Relaxed structures from a DFT study of these cases:
- tricarbonyl(trimethylenemethane)ruthenium adsorbed on a full inhibitor layer of 3-hexyne (bound by hexyne → C6H9* + ½ H2; 3.2 per nm²) on bare Ru(0001)
- the reaction Ru(tmm)(CO)3 → C7H5O3Ru* + H* (by C-H scission; Ru(tmm)(CO)3 = tricarbonyl(trimethylenemethane)ruthenium) at a full inhibitor layer of 3-hexyne (bound by hexyne → C6H9* + ½ H2; 3.2 per nm²) on bare Ru(0001)
- the reaction Ru(tmm)(CO)3 → Ru(tmm)(CO)2* + CO* (Ru(tmm)(CO)3 = tricarbonyl(trimethylenemethane)ruthenium) at a full inhibitor layer of 3-hexyne (bound by hexyne → C6H9* + ½ H2; 3.2 per nm²) on bare Ru(0001)
- tricarbonyl(trimethylenemethane)ruthenium adsorbed on a full inhibitor layer of 3-hexyne (bound by hexyne → C6H9* + ½ H2; 3.2 per nm²), less one molecule per cell, on bare Ru(0001)
- the reaction Ru(tmm)(CO)3 → Ru(tmm)(CO)2* + CO* (Ru(tmm)(CO)3 = tricarbonyl(trimethylenemethane)ruthenium) at a full inhibitor layer of 3-hexyne (bound by hexyne → C6H9* + ½ H2; 3.2 per nm²), less one molecule per cell, on bare Ru(0001)
- the reaction Ru(tmm)(CO)3 → C7H5O3Ru* + H* (by C-H scission; Ru(tmm)(CO)3 = tricarbonyl(trimethylenemethane)ruthenium) at a full inhibitor layer of 3-hexyne (bound by hexyne → C6H9* + ½ H2; 3.2 per nm²), less one molecule per cell, on bare Ru(0001)

They can include metastable forms and reference structures, such as a clean host or a free molecule. Learned potentials proposed many of the starting structures, and made any amorphous part.

A slab (C37H51O3Ru101), relaxed in r2SCAN+rVV10 with the first 50 atoms held:
192
Lattice="13.485 0 0 -6.7425 11.6784 0 0 0 27.5" pbc="T T F"
Ru 0 1.557 6
Ru 2.697 1.557 6
Ru 5.394 1.557 6
Ru 8.091 1.557 6
Ru 10.788 1.557 6
Ru -1.349 3.893 6
Ru 1.348 3.893 6
Ru 4.045 3.893 6
Ru 6.742 3.893 6
Ru 9.439 3.893 6
Ru -2.697 6.229 6
Ru 0 6.229 6
Ru 2.697 6.229 6
Ru 5.394 6.229 6
Ru 8.091 6.229 6
Ru -4.046 8.564 6
Ru -1.349 8.564 6
Ru 1.348 8.564 6
Ru 4.045 8.564 6
Ru 6.742 8.564 6
Ru -5.394 10.9 6
Ru -2.697 10.9 6
Ru 0 10.9 6
Ru 2.697 10.9 6
Ru 5.394 10.9 6
Ru 1.348 0.779 8.126
Ru 4.045 0.779 8.126
Ru 6.742 0.779 8.126
Ru 9.439 0.779 8.126
Ru 12.136 0.779 8.126
Ru 0 3.114 8.126
Ru 2.697 3.114 8.126
Ru 5.394 3.114 8.126
Ru 8.091 3.114 8.126
Ru 10.788 3.114 8.126
Ru -1.349 5.45 8.126
Ru 1.348 5.45 8.126
Ru 4.045 5.45 8.126
Ru 6.742 5.45 8.126
Ru 9.439 5.45 8.126
Ru -2.697 7.786 8.126
Ru 0 7.786 8.126
Ru 2.697 7.786 8.126
Ru 5.394 7.786 8.126
Ru 8.091 7.786 8.126
Ru -4.046 10.121 8.126
Ru -1.349 10.121 8.126
Ru 1.348 10.121 8.126
Ru 4.045 10.121 8.126
Ru 6.742 10.121 8.126
Ru -0.009 1.562 10.226
Ru 2.69 1.59 10.246
Ru 8.087 1.552 10.245
Ru 10.796 1.554 10.241
Ru -1.335 3.9 10.23
Ru 1.359 3.893 10.209
Ru 4.052 3.871 10.236
Ru 9.44 3.894 10.226
Ru -2.701 6.229 10.227
Ru 2.697 6.223 10.232
Ru 8.092 6.225 10.227
Ru -4.036 8.55 10.233
Ru -1.345 8.563 10.229
Ru 1.353 8.564 10.23
Ru 4.049 8.561 10.238
Ru -2.695 10.876 10.24
Ru -0.008 10.908 10.224
Ru 2.702 10.904 10.243
Ru 5.403 10.901 10.246
Ru 5.423 1.578 10.266
Ru 6.719 3.875 10.258
Ru -0.009 6.228 10.255
Ru 5.399 6.218 10.25
Ru 6.748 8.577 10.252
Ru -5.4 10.893 10.259
Ru 1.424 0.742 12.324
Ru 4.033 0.743 12.263
Ru 9.454 0.782 12.298
Ru 8.09 3.113 12.321
Ru 10.804 3.117 12.29
Ru -1.348 5.449 12.339
Ru 1.352 5.414 12.284
Ru 9.447 5.411 12.328
Ru 6.775 5.486 12.276
Ru 4.054 5.554 12.347
Ru 2.687 7.753 12.344
Ru 5.446 7.782 12.28
Ru -1.352 10.074 12.269
Ru 1.289 10.134 12.329
Ru 6.722 10.123 12.3
Ru -4.024 10.17 12.336
Ru 6.776 0.722 12.389
Ru 12.116 0.781 12.403
Ru 0.082 3.101 12.36
Ru 2.743 3.131 12.378
Ru -2.653 7.763 12.382
Ru 0.025 7.79 12.37
Ru 8.065 7.782 12.366
Ru 4.07 10.131 12.392
Ru 5.452 3.13 12.752
H 0.02 6.202 13.348
C 2.598 9.327 13.793
C 2.571 0.012 13.871
C -3.926 7.215 13.914
C 1.359 8.651 13.905
C -0.992 2.088 13.988
C 11.12 2.054 13.991
C 4.347 4.398 14.02
C -3.021 6.165 13.97
H 3.598 0.503 14.086
C 6.513 1.954 14.11
C 7.226 3.135 14.157
C 3.689 3.195 14.191
C 4.413 5.706 14.536
C 8.493 7.9 14.529
C 3.61 10.009 14.534
H 5.415 0.218 14.619
H 1 1.885 14.612
C 0.181 2.593 14.561
H -4.81 8.959 14.586
C 6.391 0.686 14.669
H 5.388 6.171 14.668
H 9.394 1.144 14.835
H 3.302 10.979 14.91
H -1.336 8.12 14.983
H 4.939 8.391 14.994
H 6.837 11.386 14.978
H 0.289 4.676 15.144
H -0.819 9.781 15.102
C -4.52 10.98 15.07
C 10.223 1.785 15.157
H -2.327 4.554 15.154
H 8.35 4.568 15.218
C -2.35 5.645 15.223
H -1.303 5.953 15.211
H 3.08 7.236 15.218
C 0.801 8.366 15.296
H 9.735 2.738 15.39
C 7.423 4.009 15.363
H 6.62 4.75 15.35
H 2.436 5.604 15.352
C 3.619 2.523 15.541
C 3.337 6.211 15.456
H 0.892 7.292 15.485
C -0.647 8.783 15.505
C 4.524 9.28 15.472
C -5.882 10.839 15.527
H 1.107 10.961 15.452
H 4.34 1.701 15.568
C 0.234 3.687 15.6
H 2.64 2.038 15.659
H 7.533 6.325 15.656
C 7.658 7.399 15.67
H 6.671 7.856 15.656
C 7.273 0.152 15.768
H 5.345 9.921 15.776
H 7.296 9.858 15.862
H -2.526 10.739 15.904
H 1.44 8.866 16.035
C -3.569 10.472 16.042
H 11.565 0.388 16.143
H 7.965 0.903 16.129
H 1.121 3.559 16.219
H -0.633 3.672 16.263
H -3.692 9.435 16.345
C 10.914 1.227 16.393
H 3.999 8.964 16.384
H 3.662 6.186 16.501
H 4.756 4.049 16.599
C -2.963 6.076 16.55
H -3.007 7.163 16.631
H 8.119 7.665 16.63
H -0.896 8.791 16.57
H -0.088 11.521 16.618
C 7.412 3.349 16.742
C 3.878 3.423 16.748
H 9.513 5.685 16.682
H 11.533 1.991 16.863
H 6.566 2.672 16.861
H 8.325 2.789 16.941
H 3.034 4.078 16.954
H 10.185 0.888 17.134
Ru 1.918 0.083 17.242
H -2.349 5.701 17.373
H 7.33 4.12 17.513
H 4.049 2.82 17.638
C 0.695 1.41 17.929
C -5.444 10.395 18.335
C 3.396 0.547 18.368
O 0.004 2.144 18.48
O 7.65 9.546 19.004
O 4.309 0.651 19.058

A slab (C30H45Ru100), relaxed in r2SCAN+rVV10 with the first 50 atoms held:
175
Lattice="13.485 0 0 -6.7425 11.6784 0 0 0 25" pbc="T T F"
Ru 0 1.557 6
Ru 2.697 1.557 6
Ru 5.394 1.557 6
Ru 8.091 1.557 6
Ru 10.788 1.557 6
Ru -1.349 3.893 6
Ru 1.348 3.893 6
Ru 4.045 3.893 6
Ru 6.742 3.893 6
Ru 9.439 3.893 6
Ru -2.697 6.229 6
Ru 0 6.229 6
Ru 2.697 6.229 6
Ru 5.394 6.229 6
Ru 8.091 6.229 6
Ru -4.046 8.564 6
Ru -1.349 8.564 6
Ru 1.348 8.564 6
Ru 4.045 8.564 6
Ru 6.742 8.564 6
Ru -5.394 10.9 6
Ru -2.697 10.9 6
Ru 0 10.9 6
Ru 2.697 10.9 6
Ru 5.394 10.9 6
Ru 1.348 0.779 8.126
Ru 4.045 0.779 8.126
Ru 6.742 0.779 8.126
Ru 9.439 0.779 8.126
Ru 12.136 0.779 8.126
Ru 0 3.114 8.126
Ru 2.697 3.114 8.126
Ru 5.394 3.114 8.126
Ru 8.091 3.114 8.126
Ru 10.788 3.114 8.126
Ru -1.349 5.45 8.126
Ru 1.348 5.45 8.126
Ru 4.045 5.45 8.126
Ru 6.742 5.45 8.126
Ru 9.439 5.45 8.126
Ru -2.697 7.786 8.126
Ru 0 7.786 8.126
Ru 2.697 7.786 8.126
Ru 5.394 7.786 8.126
Ru 8.091 7.786 8.126
Ru -4.046 10.121 8.126
Ru -1.349 10.121 8.126
Ru 1.348 10.121 8.126
Ru 4.045 10.121 8.126
Ru 6.742 10.121 8.126
Ru -0.009 1.562 10.237
Ru 5.412 1.576 10.249
Ru 8.083 1.556 10.242
Ru 10.797 1.56 10.236
Ru -1.337 3.894 10.233
Ru 1.349 3.9 10.207
Ru 4.05 3.878 10.23
Ru 9.438 3.898 10.228
Ru -2.705 6.23 10.233
Ru 2.702 6.212 10.237
Ru 8.085 6.238 10.239
Ru -4.043 8.554 10.237
Ru -1.343 8.569 10.236
Ru 1.353 8.564 10.236
Ru 4.043 8.558 10.234
Ru -0.006 10.907 10.24
Ru 2.697 10.908 10.239
Ru 5.403 10.895 10.235
Ru 2.705 1.578 10.259
Ru 6.723 3.878 10.26
Ru -0.007 6.238 10.251
Ru 5.389 6.212 10.267
Ru 6.744 8.572 10.253
Ru -5.403 10.885 10.262
Ru -2.695 10.895 10.254
Ru 1.375 0.733 12.275
Ru 4.01 0.741 12.282
Ru 9.446 0.785 12.294
Ru 2.728 3.083 12.333
Ru 8.093 3.124 12.323
Ru 10.79 3.119 12.303
Ru 1.313 5.44 12.268
Ru 9.44 5.441 12.333
Ru -1.311 5.459 12.292
Ru 6.773 5.497 12.29
Ru 0.014 7.776 12.34
Ru 5.438 7.774 12.284
Ru -1.377 10.113 12.28
Ru 1.3 10.137 12.342
Ru 6.743 10.141 12.293
Ru -4.021 10.164 12.285
Ru 6.771 0.727 12.393
Ru 12.104 0.765 12.39
Ru 0.074 3.115 12.371
Ru 4.046 5.522 12.385
Ru 2.673 7.729 12.358
Ru -2.645 7.756 12.372
Ru 8.064 7.825 12.417
Ru 4.053 10.134 12.36
Ru 5.452 3.134 12.739
C 2.652 9.225 13.803
C 1.355 8.66 13.903
C -1.032 2.047 13.951
C 11.079 2.006 13.983
C 4.259 4.251 14.042
C -3.17 6.252 13.998
C -3.878 7.441 13.977
C 6.52 2.018 14.118
C 3.627 3.019 14.137
C 7.237 3.203 14.157
C 0.16 2.52 14.513
C 3.684 9.931 14.494
H 5.411 0.274 14.59
H 0.947 1.768 14.56
C 4.32 5.547 14.591
C 8.624 8.237 14.586
H -4.649 9.311 14.605
C 6.388 0.744 14.662
H 5.298 6.001 14.735
H 5.055 8.299 14.78
H 9.391 1.08 14.883
H -1.351 8.151 14.926
H 3.36 10.864 14.947
H -2.418 4.57 15.047
H -1.334 5.93 15.036
C -2.391 5.658 15.149
H -0.859 9.815 15.12
C 10.23 1.717 15.179
H 0.336 4.571 15.197
H 8.372 4.68 15.152
H 4.112 1.316 15.316
C 7.453 4.116 15.335
H 6.652 4.861 15.328
H 2.311 5.553 15.343
C 0.774 8.391 15.287
C 4.76 9.233 15.273
H 5.65 9.866 15.332
H 2.469 1.8 15.447
C 3.482 2.203 15.395
H 3.126 7.117 15.435
H 9.757 2.665 15.454
C 3.266 6.044 15.54
H 0.865 7.319 15.489
C -0.678 8.802 15.484
H 1.114 11.03 15.451
C 0.214 3.566 15.605
H 7.587 6.7 15.681
C 7.25 0.199 15.774
C 7.825 7.759 15.768
H 6.897 8.313 15.871
H 1.408 8.898 16.027
H 11.595 0.28 16.065
H 7.914 0.959 16.173
H -0.7 3.569 16.206
H 1.054 3.374 16.273
H 4.443 8.989 16.297
C 10.973 1.123 16.371
C -2.862 6.069 16.541
H -0.943 8.763 16.544
H 4.763 3.47 16.608
H 3.55 5.848 16.581
H -0.127 11.53 16.595
C 3.814 2.939 16.69
C 7.485 3.485 16.728
H 9.609 5.716 16.737
H -2.853 7.153 16.657
H 8.392 7.901 16.694
H 11.631 1.863 16.83
H 6.661 2.787 16.876
H 8.414 2.946 16.917
H 3.052 3.677 16.937
H 10.272 0.776 17.134
H -2.202 5.64 17.299
H 3.884 2.236 17.522
H 7.402 4.267 17.487

A slab (C31H42O3Ru101), relaxed in r2SCAN+rVV10 with the first 50 atoms held:
177
Lattice="13.485 0 0 -6.7425 11.6784 0 0 0 27.5" pbc="T T F"
Ru 0 1.557 6
Ru 2.697 1.557 6
Ru 5.394 1.557 6
Ru 8.091 1.557 6
Ru 10.788 1.557 6
Ru -1.349 3.893 6
Ru 1.348 3.893 6
Ru 4.045 3.893 6
Ru 6.742 3.893 6
Ru 9.439 3.893 6
Ru -2.697 6.229 6
Ru 0 6.229 6
Ru 2.697 6.229 6
Ru 5.394 6.229 6
Ru 8.091 6.229 6
Ru -4.046 8.564 6
Ru -1.349 8.564 6
Ru 1.348 8.564 6
Ru 4.045 8.564 6
Ru 6.742 8.564 6
Ru -5.394 10.9 6
Ru -2.697 10.9 6
Ru 0 10.9 6
Ru 2.697 10.9 6
Ru 5.394 10.9 6
Ru 1.348 0.779 8.126
Ru 4.045 0.779 8.126
Ru 6.742 0.779 8.126
Ru 9.439 0.779 8.126
Ru 12.136 0.779 8.126
Ru 0 3.114 8.126
Ru 2.697 3.114 8.126
Ru 5.394 3.114 8.126
Ru 8.091 3.114 8.126
Ru 10.788 3.114 8.126
Ru -1.349 5.45 8.126
Ru 1.348 5.45 8.126
Ru 4.045 5.45 8.126
Ru 6.742 5.45 8.126
Ru 9.439 5.45 8.126
Ru -2.697 7.786 8.126
Ru 0 7.786 8.126
Ru 2.697 7.786 8.126
Ru 5.394 7.786 8.126
Ru 8.091 7.786 8.126
Ru -4.046 10.121 8.126
Ru -1.349 10.121 8.126
Ru 1.348 10.121 8.126
Ru 4.045 10.121 8.126
Ru 6.742 10.121 8.126
Ru 10.787 1.554 10.232
Ru -1.357 3.891 10.24
Ru 1.339 3.897 10.232
Ru 4.046 3.879 10.22
Ru 6.747 3.899 10.242
Ru 9.435 3.906 10.232
Ru 2.708 6.208 10.238
Ru -4.046 8.561 10.217
Ru -1.331 8.576 10.247
Ru 1.353 8.564 10.232
Ru 4.036 8.559 10.237
Ru 6.736 8.567 10.246
Ru -2.704 10.893 10.236
Ru 0 10.916 10.243
Ru 5.39 10.894 10.242
Ru -0.013 1.549 10.251
Ru 2.69 1.556 10.255
Ru 5.394 1.561 10.262
Ru 8.099 1.563 10.257
Ru -2.693 6.239 10.261
Ru -0.003 6.242 10.254
Ru 5.385 6.22 10.251
Ru 8.101 6.239 10.265
Ru -5.383 10.889 10.256
Ru 2.695 10.915 10.258
Ru 1.351 0.748 12.294
Ru 6.814 0.775 12.301
Ru 2.618 3.066 12.345
Ru 8.061 3.146 12.292
Ru 10.737 3.189 12.341
Ru 1.322 5.449 12.271
Ru -1.316 5.468 12.297
Ru 6.755 5.45 12.293
Ru 2.684 7.714 12.337
Ru 5.426 7.764 12.292
Ru 6.718 10.137 12.288
Ru -1.338 10.17 12.279
Ru 12.143 0.727 12.388
Ru 4.043 0.837 12.353
Ru 9.435 0.823 12.378
Ru 0.009 3.14 12.38
Ru 5.494 3.062 12.38
Ru 4.045 5.455 12.367
Ru 9.447 5.503 12.378
Ru -2.598 7.765 12.367
Ru -0.01 7.791 12.363
Ru 8.01 7.757 12.362
Ru -4.042 10.149 12.37
Ru 4.075 10.085 12.396
Ru 1.299 10.171 12.375
C 4.063 3.775 13.742
C 12.143 2.255 13.814
C -4.04 8.486 13.76
C 2.634 9.271 13.787
C 10.835 1.716 13.882
C 4.017 2.354 13.906
C -4.027 7.069 13.897
C 1.392 8.586 13.866
C -0.363 3.001 14.537
C 4.009 4.999 14.492
C -4.065 9.724 14.496
C 3.746 9.732 14.547
H 1.874 5.112 14.737
H 4.809 7.852 14.748
H -1.532 4.8 14.751
H 7.289 9.851 14.772
H -1.709 11.632 14.92
H 0.446 2.425 14.987
H 4.947 5.3 14.955
H -3.121 10 14.965
H 3.604 10.687 15.04
H -0.974 9.485 15.058
H 9.338 0.818 15.155
C 10.201 1.489 15.248
H 9.581 5.363 15.204
H 0.272 7.348 15.232
C 0.812 8.299 15.246
C 3.981 1.794 15.317
C -0.806 4.208 15.325
C 2.788 5.324 15.307
C 9.485 6.451 15.281
C 4.587 8.758 15.332
C -5.274 10.105 15.31
H 6.078 1.271 15.421
H 3.016 1.297 15.459
H -5.295 11.18 15.509
C 5.104 0.807 15.598
H 9.786 2.455 15.562
H 0.032 4.857 15.582
H 2.773 6.378 15.584
H -1.931 6.951 15.645
H 5.532 9.205 15.639
H 6.845 4.986 15.748
H 8.505 6.636 15.735
C -0.107 9.414 15.722
H 0.405 10.378 15.701
H 7.879 3.479 15.778
H 11.78 0.152 15.919
H 4.026 2.625 16.031
H 1.644 8.186 15.951
H 2.743 4.726 16.229
C -2.892 7.017 16.161
H 4.066 8.433 16.244
C 11.18 0.98 16.305
H -1.299 3.92 16.262
C 7.164 4.108 16.296
H -5.296 9.579 16.275
H -3.073 8.066 16.398
H 5.067 0.447 16.629
H 11.87 1.765 16.612
H -0.462 9.221 16.737
H -2.818 6.462 17.099
H 10.646 0.637 17.194
C 6.285 3.518 17.253
H 5.093 5.317 17.475
H 7.583 1.809 17.564
C 6.867 2.471 18.036
C 5.466 4.435 17.982
O 10.614 3.771 18.297
C 7.833 6.422 18.346
O 7.892 7.563 18.273
C 9.511 4.075 18.367
Ru 7.657 4.519 18.455
H 4.856 4.059 18.795
H 6.292 2.046 18.85
C 7.501 4.435 20.359
O 7.37 4.353 21.493

A slab (C31H42O3Ru101), relaxed in r2SCAN+rVV10 with the first 50 atoms held:
177
Lattice="13.485 0 0 -6.7425 11.6784 0 0 0 27.5" pbc="T T F"
Ru 0 1.557 6
Ru 2.697 1.557 6
Ru 5.394 1.557 6
Ru 8.091 1.557 6
Ru 10.788 1.557 6
Ru -1.349 3.893 6
Ru 1.348 3.893 6
Ru 4.045 3.893 6
Ru 6.742 3.893 6
Ru 9.439 3.893 6
Ru -2.697 6.229 6
Ru 0 6.229 6
Ru 2.697 6.229 6
Ru 5.394 6.229 6
Ru 8.091 6.229 6
Ru -4.046 8.564 6
Ru -1.349 8.564 6
Ru 1.348 8.564 6
Ru 4.045 8.564 6
Ru 6.742 8.564 6
Ru -5.394 10.9 6
Ru -2.697 10.9 6
Ru 0 10.9 6
Ru 2.697 10.9 6
Ru 5.394 10.9 6
Ru 1.348 0.779 8.126
Ru 4.045 0.779 8.126
Ru 6.742 0.779 8.126
Ru 9.439 0.779 8.126
Ru 12.136 0.779 8.126
Ru 0 3.114 8.126
Ru 2.697 3.114 8.126
Ru 5.394 3.114 8.126
Ru 8.091 3.114 8.126
Ru 10.788 3.114 8.126
Ru -1.349 5.45 8.126
Ru 1.348 5.45 8.126
Ru 4.045 5.45 8.126
Ru 6.742 5.45 8.126
Ru 9.439 5.45 8.126
Ru -2.697 7.786 8.126
Ru 0 7.786 8.126
Ru 2.697 7.786 8.126
Ru 5.394 7.786 8.126
Ru 8.091 7.786 8.126
Ru -4.046 10.121 8.126
Ru -1.349 10.121 8.126
Ru 1.348 10.121 8.126
Ru 4.045 10.121 8.126
Ru 6.742 10.121 8.126
Ru 10.787 1.554 10.232
Ru -1.357 3.891 10.241
Ru 1.34 3.896 10.232
Ru 4.046 3.88 10.22
Ru 6.748 3.899 10.243
Ru 9.436 3.906 10.233
Ru 2.708 6.208 10.239
Ru -4.046 8.561 10.217
Ru -1.331 8.575 10.247
Ru 1.353 8.564 10.233
Ru 4.036 8.559 10.238
Ru 6.736 8.567 10.245
Ru -2.705 10.894 10.237
Ru -0.001 10.916 10.243
Ru 5.39 10.894 10.242
Ru -0.013 1.55 10.251
Ru 2.69 1.557 10.255
Ru 5.394 1.561 10.262
Ru 8.098 1.563 10.257
Ru -2.693 6.239 10.26
Ru -0.004 6.241 10.255
Ru 5.385 6.22 10.25
Ru 8.1 6.239 10.266
Ru -5.383 10.889 10.256
Ru 2.695 10.915 10.257
Ru 1.351 0.749 12.294
Ru 6.814 0.775 12.301
Ru 2.621 3.066 12.345
Ru 8.061 3.145 12.295
Ru 10.739 3.188 12.341
Ru 1.322 5.448 12.271
Ru -1.317 5.469 12.297
Ru 6.755 5.45 12.293
Ru 2.684 7.714 12.338
Ru 5.427 7.763 12.293
Ru 6.718 10.136 12.288
Ru -1.338 10.169 12.28
Ru 12.142 0.727 12.387
Ru 4.044 0.837 12.352
Ru 9.435 0.824 12.378
Ru 0.009 3.141 12.381
Ru 5.494 3.062 12.379
Ru 4.045 5.455 12.367
Ru 9.446 5.503 12.378
Ru -2.599 7.765 12.367
Ru -0.011 7.791 12.363
Ru 8.011 7.757 12.363
Ru -4.043 10.149 12.37
Ru 4.075 10.085 12.396
Ru 1.299 10.171 12.375
C 4.068 3.773 13.743
C 12.148 2.248 13.816
C -4.036 8.489 13.76
C 2.63 9.278 13.788
C 10.838 1.717 13.883
C 4.018 2.352 13.906
C -4.027 7.072 13.897
C 1.393 8.583 13.866
C -0.36 2.997 14.541
C 4.01 4.996 14.494
C -4.064 9.727 14.497
C 3.744 9.735 14.548
H 1.879 5.07 14.75
H -1.576 4.756 14.782
H 4.786 7.846 14.758
H 7.291 9.834 14.781
H -1.684 11.641 14.92
H 0.454 2.423 14.985
H 4.948 5.3 14.954
H -3.12 10.007 14.964
H 3.607 10.693 15.035
H -0.962 9.5 15.065
H 9.338 0.819 15.156
C 10.202 1.49 15.249
H 9.567 5.367 15.207
H 0.264 7.349 15.227
C 0.813 8.295 15.245
C 3.981 1.789 15.316
C -0.808 4.198 15.334
C 2.79 5.315 15.311
C 9.481 6.456 15.282
C 4.578 8.758 15.337
C -5.273 10.104 15.313
H 6.085 1.291 15.431
H 3.022 1.279 15.452
H 0.017 4.879 15.548
H -5.305 11.181 15.499
C 5.115 0.815 15.601
H 9.786 2.457 15.561
H 2.755 6.374 15.565
H -1.929 6.939 15.638
H 5.529 9.196 15.636
H 6.857 5.009 15.747
H 8.505 6.653 15.738
C -0.096 9.415 15.728
H 0.426 10.375 15.716
H 7.862 3.482 15.791
H 11.781 0.154 15.922
H 1.644 8.171 15.948
H 4.012 2.618 16.032
H 2.763 4.736 16.245
C -2.887 7.013 16.158
C 11.181 0.981 16.307
H -1.25 3.906 16.295
C 7.156 4.127 16.301
H 4.058 8.447 16.254
H -5.284 9.588 16.283
H -3.059 8.064 16.394
H 5.076 0.451 16.631
H 11.87 1.767 16.613
H -0.454 9.217 16.742
H -2.814 6.458 17.096
H 10.645 0.639 17.195
C 6.26 3.559 17.256
H 5.103 5.383 17.464
H 7.523 1.827 17.584
C 6.817 2.505 18.049
C 5.456 4.496 17.977
O 10.592 3.752 18.312
O 7.924 7.581 18.29
C 9.492 4.068 18.378
C 7.849 6.44 18.353
Ru 7.645 4.54 18.462
H 4.834 4.135 18.788
H 6.228 2.096 18.861
C 7.475 4.461 20.365
O 7.339 4.382 21.498

A slab (C31H42O3Ru101), relaxed in r2SCAN+rVV10 with the first 50 atoms held:
177
Lattice="13.485 0 0 -6.7425 11.6784 0 0 0 27.5" pbc="T T F"
Ru 0 1.557 6
Ru 2.697 1.557 6
Ru 5.394 1.557 6
Ru 8.091 1.557 6
Ru 10.788 1.557 6
Ru -1.349 3.893 6
Ru 1.348 3.893 6
Ru 4.045 3.893 6
Ru 6.742 3.893 6
Ru 9.439 3.893 6
Ru -2.697 6.229 6
Ru 0 6.229 6
Ru 2.697 6.229 6
Ru 5.394 6.229 6
Ru 8.091 6.229 6
Ru -4.046 8.564 6
Ru -1.349 8.564 6
Ru 1.348 8.564 6
Ru 4.045 8.564 6
Ru 6.742 8.564 6
Ru -5.394 10.9 6
Ru -2.697 10.9 6
Ru 0 10.9 6
Ru 2.697 10.9 6
Ru 5.394 10.9 6
Ru 1.348 0.779 8.126
Ru 4.045 0.779 8.126
Ru 6.742 0.779 8.126
Ru 9.439 0.779 8.126
Ru 12.136 0.779 8.126
Ru 0 3.114 8.126
Ru 2.697 3.114 8.126
Ru 5.394 3.114 8.126
Ru 8.091 3.114 8.126
Ru 10.788 3.114 8.126
Ru -1.349 5.45 8.126
Ru 1.348 5.45 8.126
Ru 4.045 5.45 8.126
Ru 6.742 5.45 8.126
Ru 9.439 5.45 8.126
Ru -2.697 7.786 8.126
Ru 0 7.786 8.126
Ru 2.697 7.786 8.126
Ru 5.394 7.786 8.126
Ru 8.091 7.786 8.126
Ru -4.046 10.121 8.126
Ru -1.349 10.121 8.126
Ru 1.348 10.121 8.126
Ru 4.045 10.121 8.126
Ru 6.742 10.121 8.126
Ru 0 1.549 10.241
Ru 2.689 1.534 10.244
Ru 8.093 1.56 10.218
Ru 10.793 1.565 10.204
Ru -1.351 3.907 10.241
Ru 1.329 3.892 10.223
Ru 4.06 3.892 10.216
Ru 6.765 3.887 10.244
Ru 9.43 3.897 10.231
Ru -0.002 6.245 10.248
Ru 2.716 6.213 10.223
Ru -4.051 8.57 10.225
Ru 1.35 8.581 10.235
Ru 4.046 8.56 10.235
Ru 2.702 10.893 10.23
Ru 5.385 10.898 10.247
Ru 5.392 1.573 10.255
Ru -2.693 6.23 10.253
Ru 5.387 6.216 10.267
Ru 8.108 6.234 10.279
Ru -1.325 8.584 10.258
Ru 6.742 8.567 10.252
Ru -5.383 10.889 10.253
Ru -2.711 10.892 10.255
Ru 0.017 10.91 10.25
Ru 12.142 0.738 12.305
Ru 4.016 0.84 12.327
Ru 6.759 0.83 12.331
Ru 9.463 0.815 12.334
Ru 2.69 3.109 12.275
Ru 10.806 3.154 12.283
Ru -1.311 5.476 12.285
Ru 1.342 5.46 12.256
Ru 6.755 5.509 12.332
Ru 2.664 7.734 12.318
Ru -2.596 7.757 12.331
Ru -0.002 7.778 12.35
Ru 5.433 7.78 12.292
Ru 6.728 10.107 12.287
Ru -1.354 10.171 12.316
Ru 1.31 0.805 12.407
Ru 8.107 3.107 12.421
Ru 0.025 3.188 12.353
Ru 4.022 5.478 12.361
Ru 9.483 5.524 12.356
Ru 8.04 7.772 12.37
Ru -4.04 10.138 12.391
Ru 4.077 10.075 12.387
Ru 5.409 3.102 12.488
Ru 1.34 10.161 12.489
C 3.95 3.831 13.841
C 6.854 3.87 13.779
C -3.946 8.427 13.8
C 2.701 9.134 13.818
C 3.876 2.429 13.936
C -3.992 7.019 13.897
C 1.396 8.575 13.923
C 0.154 11.202 13.901
C 0.346 1.893 13.995
C 9.729 1.943 14.021
C -0.46 0.795 14.132
O 10.639 2.7 14.39
O -0.848 10.622 14.405
C 3.933 5.098 14.507
C 3.834 9.601 14.534
C -3.872 9.663 14.521
C 0.561 3.163 14.556
H 1.587 3.496 14.592
H 4.818 7.67 14.61
Ru 8.055 1.196 14.67
H 1.812 5.58 14.723
O 6.811 4.448 14.841
H -2.879 9.943 14.861
H 2.736 1.053 15.044
H 9.418 5.177 15.001
H 4.889 5.354 14.959
H -0.441 6.699 15.02
H -1.293 8.234 15.11
H 3.678 10.53 15.071
C 3.647 1.636 15.202
C 9.537 6.249 15.203
C 4.722 8.589 15.213
H 7.581 9.57 15.166
H 4.446 0.897 15.281
C 2.753 5.605 15.288
C 0.85 8.41 15.335
C 12.604 0.21 15.444
H -0.437 4.86 15.415
H 5.728 8.959 15.402
H 5.929 10.808 15.4
H -5.141 11.139 15.416
H 11.531 0.425 15.497
C -0.459 7.666 15.525
C -4.976 10.066 15.451
C -0.306 3.795 15.611
H -2.941 6.368 15.62
H 2.934 6.642 15.551
H -1.29 3.343 15.664
H 7.496 6.733 15.733
H 0.722 9.423 15.716
H 1.631 7.952 15.947
H 2.599 5.045 16.218
C 8.48 6.699 16.205
H 4.303 8.285 16.182
C 6.581 1.278 16.341
H 6.022 0.356 16.438
H 6.03 2.206 16.371
C 8.616 2.5 16.386
H 8.063 3.43 16.352
C 8.698 0.114 16.497
C 3.508 2.439 16.494
H 9.686 2.57 16.53
H 2.53 2.919 16.547
H -4.742 9.801 16.489
H 0.841 0.991 16.561
H 4.267 3.218 16.578
H 0.181 3.711 16.59
H -0.647 7.498 16.59
H 8.711 7.687 16.6
H 1.485 10.83 16.641
H 9.766 0.143 16.682
C -0.209 0.742 16.715
C 7.943 1.301 16.741
H 8.429 5.998 17.04
H -0.705 1.639 17.08
H 3.602 1.777 17.358
H 6.483 11.668 17.505
